Relaxed crystal structures

BaMoS3 (P21/c), relaxed in r2SCAN:
{"group": "P2_1/c", "cell": {"a": 3.887, "b": 14.112, "c": 8.418, "beta": 90.5}, "sites": [["Ba", "4e", 0.2422, 0.1692, 0.4324], ["Mo", "4e", 0.1823, 0.5549, 0.6498], ["S", "4e", 0.2527, 0.7032, 0.7752], ["S", "4e", 0.2706, 0.5025, 0.1848], ["S", "4e", 0.2884, 0.101, 0.0259]]}

BaMoS3 (Pnma), relaxed in r2SCAN:
{"group": "Pnma", "cell": {"a": 8.492, "b": 11.103, "c": 14.346}, "sites": [["Ba", "4c", 0.4285, 0.25, 0.8378], ["Ba", "8d", 0.4562, 0.5802, 0.8275], ["Mo", "4c", 0.1061, 0.25, 0.0451], ["Mo", "8d", 0.144, 0.6212, 0.0468], ["S", "4c", 0.2498, 0.25, 0.2006], ["S", "8d", 0.2582, 0.5896, 0.1974], ["S", "4c", 0.1636, 0.25, 0.4911], ["S", "8d", 0.1906, 0.5796, 0.4981], ["S", "4c", 0.0403, 0.25, 0.8848], ["S", "8d", 0.0302, 0.5793, 0.9004]]}

BaMoS3 (P21/m), relaxed in r2SCAN:
{"group": "P2_1/m", "cell": {"a": 10.848, "b": 6.37, "c": 30.234, "beta": 88.2}, "sites": [["Ba", "2e", 0.8469, 0.25, 0.0176], ["S", "2e", 0.8473, 0.75, 0.0172], ["Ba", "2e", 0.5482, 0.75, 0.0503], ["S", "2e", 0.5506, 0.25, 0.0493], ["Ba", "2e", 0.2483, 0.25, 0.0815], ["S", "2e", 0.2489, 0.75, 0.0827], ["Ba", "2e", 0.9484, 0.75, 0.1136], ["S", "2e", 0.9517, 0.25, 0.1144], ["Ba", "2e", 0.6316, 0.25, 0.153], ["S", "2e", 0.6374, 0.75, 0.1527], ["Ba", "2e", 0.3318, 0.75, 0.1804], ["S", "2e", 0.3371, 0.25, 0.1792], ["Ba", "2e", 0.0492, 0.25, 0.2116], ["S", "2e", 0.0466, 0.75, 0.2107], ["Ba", "2e", 0.7738, 0.75, 0.2421], ["S", "2e", 0.7719, 0.25, 0.2415], ["Mo", "2e", 0.9262, 0.25, 0.3919], ["Mo", "2e", 0.9267, 0.75, 0.3929], ["Mo", "4f", 0.1763, -0.0005, 0.3921], ["Mo", "2e", 0.4266, 0.25, 0.3922], ["Mo", "2e", 0.4258, 0.75, 0.392], ["Mo", "4f", 0.6765, 0.0014, 0.3919], ["S", "2e", 0.0982, 0.25, 0.3403], ["S", "2e", 0.0975, 0.75, 0.3406], ["S", "4f", 0.3478, 0.0003, 0.3403], ["S", "2e", 0.5981, 0.25, 0.3401], ["S", "2e", 0.5976, 0.75, 0.3404], ["S", "4f", 0.8487, -0.0009, 0.3405], ["S", "2e", 0.0888, 0.25, 0.4436], ["S", "2e", 0.0897, 0.75, 0.4441], ["S", "4f", 0.3391, -0.0002, 0.4437], ["S", "2e", 0.5891, 0.25, 0.4438], ["S", "2e", 0.589, 0.75, 0.4434], ["S", "4f", 0.8386, 0.0013, 0.4439]]}

BaMoS3 (P-6), relaxed in r2SCAN:
{"group": "P-6", "cell": {"a": 5.476, "c": 79.908}, "sites": [["Ba", "1c", "1/3", "2/3", 0], ["S", "1e", "2/3", "1/3", 0], ["S", "2h", "1/3", "2/3", 0.0397], ["Ba", "2i", "2/3", "1/3", 0.0397], ["Ba", "2h", "1/3", "2/3", 0.0794], ["S", "2i", "2/3", "1/3", 0.0794], ["S", "2h", "1/3", "2/3", 0.1191], ["Ba", "2i", "2/3", "1/3", 0.1191], ["Ba", "2h", "1/3", "2/3", 0.1588], ["S", "2i", "2/3", "1/3", 0.1588], ["S", "2h", "1/3", "2/3", 0.1984], ["Ba", "2i", "2/3", "1/3", 0.1985], ["Ba", "2h", "1/3", "2/3", 0.2381], ["S", "2i", "2/3", "1/3", 0.2385], ["S", "2h", "1/3", "2/3", 0.2769], ["Ba", "2i", "2/3", "1/3", 0.2775], ["Mo", "3k", 0.3333, 0, 0.5], ["S", "6l", 0.6667, 0, 0.4805], ["Mo", "6l", 0.6667, 0, 0.4184], ["S", "6l", 0.3333, 0, 0.438], ["S", "6l", 0.3333, 0, 0.3989], ["Mo", "6l", 0.3333, -0.0002, 0.3369], ["S", "6l", 0.6667, 0.0001, 0.3564], ["S", "6l", 0.6669, 0.0004, 0.3173]]}

BaMoS3 (C2/m), relaxed in r2SCAN:
{"group": "C2/m", "cell": {"a": 22.389, "b": 6.347, "c": 28.662, "beta": 90.08}, "sites": [["Ba", "4i", 0.0972, 0, 0.0164], ["S", "4i", 0.5968, 0, 0.0168], ["Ba", "4i", 0.2883, 0, 0.0474], ["S", "4i", 0.788, 0, 0.0466], ["Ba", "4i", 0.4781, 0, 0.0774], ["S", "4i", 0.9791, 0, 0.0777], ["Ba", "4i", 0.6728, 0, 0.1137], ["S", "4i", 0.175, 0, 0.114], ["Ba", "4i", 0.8616, 0, 0.1455], ["S", "4i", 0.3619, 0, 0.1467], ["Ba", "4i", 0.054, 0, 0.1688], ["S", "4i", 0.5527, 0, 0.1687], ["Ba", "4i", 0.248, 0, 0.2061], ["S", "4i", 0.7469, 0, 0.2044], ["Ba", "4i", 0.4482, 0, 0.2323], ["S", "4i", 0.9464, 0, 0.231], ["Mo", "4i", 0.2079, 0, 0.3865], ["Mo", "4i", 0.4578, 0, 0.3879], ["Mo", "4i", 0.7082, 0, 0.3864], ["Mo", "4i", 0.9583, 0, 0.3872], ["Mo", "8j", 0.0831, 0.2491, 0.3869], ["Mo", "8j", 0.3329, 0.2512, 0.3871], ["S", "4i", 0.0408, 0, 0.3328], ["S", "4i", 0.2914, 0, 0.3327], ["S", "4i", 0.5407, 0, 0.3332], ["S", "4i", 0.7912, 0, 0.3326], ["S", "8j", 0.1659, 0.2499, 0.3324], ["S", "8j", 0.4161, 0.2509, 0.3336], ["S", "4i", 0.0416, 0, 0.4411], ["S", "4i", 0.2909, 0, 0.4407], ["S", "4i", 0.5416, 0, 0.441], ["S", "4i", 0.7908, 0, 0.441], ["S", "8j", 0.1664, 0.25, 0.4405], ["S", "8j", 0.416, 0.251, 0.4415]]}

BaMoS3 (Pm), relaxed in r2SCAN:
{"group": "Pm", "cell": {"a": 22.219, "b": 6.346, "c": 16.424, "beta": 108.41}, "sites": [["Ba", "1a", 0, 0, 0.002], ["S", "1b", 0.0028, 0.5, 0.0025], ["Ba", "1b", 0.8704, 0.5, 0.0262], ["S", "1a", 0.8722, 0, 0.0269], ["Ba", "1a", 0.7305, 0, 0.0357], ["S", "1b", 0.7333, 0.5, 0.0427], ["Ba", "1b", 0.5971, 0.5, 0.0693], ["S", "1a", 0.6001, 0, 0.0735], ["Ba", "1a", 0.4696, 0, 0.1123], ["S", "1b", 0.4719, 0.5, 0.1172], ["Ba", "1b", 0.343, 0.5, 0.1554], ["S", "1a", 0.3447, 0, 0.1592], ["Ba", "1a", 0.2156, 0, 0.1885], ["S", "1b", 0.2159, 0.5, 0.195], ["Ba", "1b", 0.0765, 0.5, 0.1963], ["S", "1a", 0.0738, 0, 0.1967], ["Ba", "1a", 0.9347, 0, 0.231], ["S", "1b", 0.937, 0.5, 0.2303], ["Ba", "1b", 0.7952, 0.5, 0.2385], ["S", "1a", 0.7953, 0, 0.2321], ["Ba", "1a", 0.6679, 0, 0.2714], ["S", "1b", 0.6662, 0.5, 0.2677], ["Ba", "1b", 0.5413, 0.5, 0.3145], ["S", "1a", 0.5391, 0, 0.3096], ["Ba", "1a", 0.4139, 0, 0.3576], ["S", "1b", 0.4108, 0.5, 0.3532], ["Ba", "1b", 0.2805, 0.5, 0.3911], ["S", "1a", 0.2777, 0, 0.3846], ["Ba", "1a", 0.1406, 0, 0.4008], ["S", "1b", 0.1386, 0.5, 0.4002], ["Ba", "1b", 0.0103, 0.5, 0.4241], ["S", "1a", 0.0086, 0, 0.4263], ["Mo", "1a", 0.1702, 0, 0.7153], ["Mo", "1b", 0.1714, 0.5, 0.7168], ["Mo", "2c", 0.2962, 0.2511, 0.7174], ["Mo", "1a", 0.4204, 0, 0.715], ["Mo", "1b", 0.4209, 0.5, 0.7166], ["Mo", "2c", 0.5448, 0.2499, 0.7132], ["Mo", "1a", 0.6691, 0, 0.7102], ["Mo", "1b", 0.6692, 0.5, 0.7117], ["Mo", "2c", 0.7941, 0.249, 0.7107], ["Mo", "1a", 0.9197, 0, 0.7124], ["Mo", "1b", 0.9195, 0.5, 0.7119], ["Mo", "2c", 0.045, 0.2505, 0.7128], ["S", "1a", 0.2766, 0, 0.816], ["S", "1b", 0.2775, 0.5, 0.8173], ["S", "2c", 0.4028, 0.2489, 0.8161], ["S", "1a", 0.5272, 0, 0.8132], ["S", "1b", 0.5279, 0.5, 0.8143], ["S", "2c", 0.6516, 0.2488, 0.8114], ["S", "1a", 0.7754, 0, 0.81], ["S", "1b", 0.7756, 0.5, 0.8104], ["S", "2c", 0.9005, 0.2512, 0.8115], ["S", "1a", 0.0264, 0, 0.8119], ["S", "1b", 0.0255, 0.5, 0.8122], ["S", "2c", 0.151, 0.2498, 0.8146], ["S", "1a", 0.2316, 0, 0.6176], ["S", "1b", 0.2315, 0.5, 0.6176], ["S", "2c", 0.3552, 0.2516, 0.6167], ["S", "1a", 0.4791, 0, 0.6139], ["S", "1b", 0.4791, 0.5, 0.6149], ["S", "2c", 0.6036, 0.2509, 0.612], ["S", "1a", 0.729, 0, 0.6106], ["S", "1b", 0.729, 0.5, 0.6117], ["S", "2c", 0.8548, 0.2492, 0.612], ["S", "1a", 0.9804, 0, 0.613], ["S", "1b", 0.9797, 0.5, 0.613], ["S", "2c", 0.1064, 0.2513, 0.6151]]}

BaMoS3 (P-1), relaxed in r2SCAN:
{"group": "P-1", "cell": {"a": 5.917, "b": 6.342, "c": 51.75, "alpha": 91.78, "beta": 87.93, "gamma": 90}, "sites": [["Ba", "2i", 0.24, 0.008, 0.0316], ["S", "2i", 0.24, 0.508, 0.0317], ["Ba", "2i", 0.74, 0.5081, 0.0316], ["S", "2i", 0.74, 1.0081, 0.0317], ["S", "2i", 0.2202, 0.0239, 0.0946], ["Ba", "2i", 0.22, 0.5241, 0.0952], ["S", "2i", 0.7202, 0.5241, 0.0946], ["Ba", "2i", 0.72, 1.0242, 0.0952], ["Ba", "2i", 0.2001, 0.04, 0.1583], ["S", "2i", 0.1999, 0.5402, 0.1588], ["Ba", "2i", 0.7001, 0.5403, 0.1583], ["S", "2i", 0.6999, 1.0405, 0.1588], ["S", "2i", 0.181, 0.0551, 0.2189], ["Ba", "2i", 0.1799, 0.556, 0.2227], ["S", "2i", 0.681, 0.5559, 0.219], ["Ba", "2i", 0.6799, 1.0569, 0.2227], ["Mo", "2i", 0.8497, -0.0157, 0.4382], ["Mo", "2i", 0.8497, 0.4843, 0.4382], ["Mo", "2i", 0.3497, 0.2343, 0.4382], ["Mo", "2i", 0.3497, 0.7343, 0.4382], ["S", "2i", 0.1712, -0.0083, 0.4675], ["S", "2i", 0.1712, 0.4917, 0.4675], ["S", "2i", 0.6712, 0.2417, 0.4675], ["S", "2i", 0.6712, 0.7417, 0.4675], ["S", "2i", 0.1897, -0.0232, 0.4088], ["S", "2i", 0.1897, 0.4768, 0.4088], ["S", "2i", 0.6897, 0.2268, 0.4088], ["S", "2i", 0.6897, 0.7268, 0.4088], ["Mo", "2i", 0.2277, -0.0467, 0.3145], ["Mo", "2i", 0.2285, 0.4533, 0.3145], ["Mo", "2i", 0.7285, 0.2026, 0.3145], ["Mo", "2i", 0.7277, 0.7026, 0.3145], ["S", "2i", 0.888, -0.04, 0.3439], ["S", "2i", 0.8885, 0.4602, 0.3439], ["S", "2i", 0.3886, 0.2106, 0.3439], ["S", "2i", 0.388, 0.7108, 0.3439], ["S", "2i", 0.9062, -0.0557, 0.2851], ["S", "2i", 0.9072, 0.4455, 0.2852], ["S", "2i", 0.4072, 0.1956, 0.2852], ["S", "2i", 0.4061, 0.6967, 0.2851]]}

BaMoS3 (Pnma), relaxed in r2SCAN:
{"group": "Pnma", "cell": {"a": 5.932, "b": 6.793, "c": 11.629}, "sites": [["Ba", "4c", 0.2402, 0.25, 0.0865], ["Mo", "4c", 0.0692, 0.25, 0.749], ["S", "4c", 0.3224, 0.25, 0.5834], ["S", "8d", 0.1789, 0.5031, 0.3349]]}

BaMoS3 (Pnma), no spin, relaxed in r2SCAN:
{"group": "Pnma", "cell": {"a": 6.103, "b": 6.732, "c": 11.417}, "sites": [["Ba", "4c", 0.2439, 0.25, 0.0865], ["Mo", "4c", 0.0822, 0.25, 0.7497], ["S", "4c", 0.3375, 0.25, 0.5853], ["S", "8d", 0.163, 0.5081, 0.334]]}

BaMoS3 (P21/m), relaxed in r2SCAN:
{"group": "P2_1/m", "cell": {"a": 5.515, "b": 6.358, "c": 30.828, "beta": 93.36}, "sites": [["Ba", "2e", 0.0164, 0.25, 0.0504], ["Ba", "2e", 0.468, 0.25, 0.9023], ["Ba", "2e", 0.5644, 0.25, 0.1981], ["Ba", "2e", 0.9198, 0.25, 0.7547], ["Mo", "2e", 0.1309, 0.25, 0.3941], ["Mo", "2e", 0.8669, 0.25, 0.6054], ["Mo", "4f", 0.3677, 0.5012, 0.6055], ["S", "2e", 0.078, 0.25, 0.242], ["S", "2e", 0.1848, 0.25, 0.5552], ["S", "2e", 0.2179, 0.25, 0.656], ["S", "2e", 0.4347, 0.25, 0.8005], ["S", "2e", 0.5317, 0.25, 0.097], ["S", "2e", 0.7823, 0.25, 0.3436], ["S", "2e", 0.8158, 0.25, 0.445], ["S", "2e", 0.9834, 0.25, 0.9493], ["S", "4f", 0.2825, 0.0005, 0.3438], ["S", "4f", 0.3153, 0.0007, 0.4449]]}
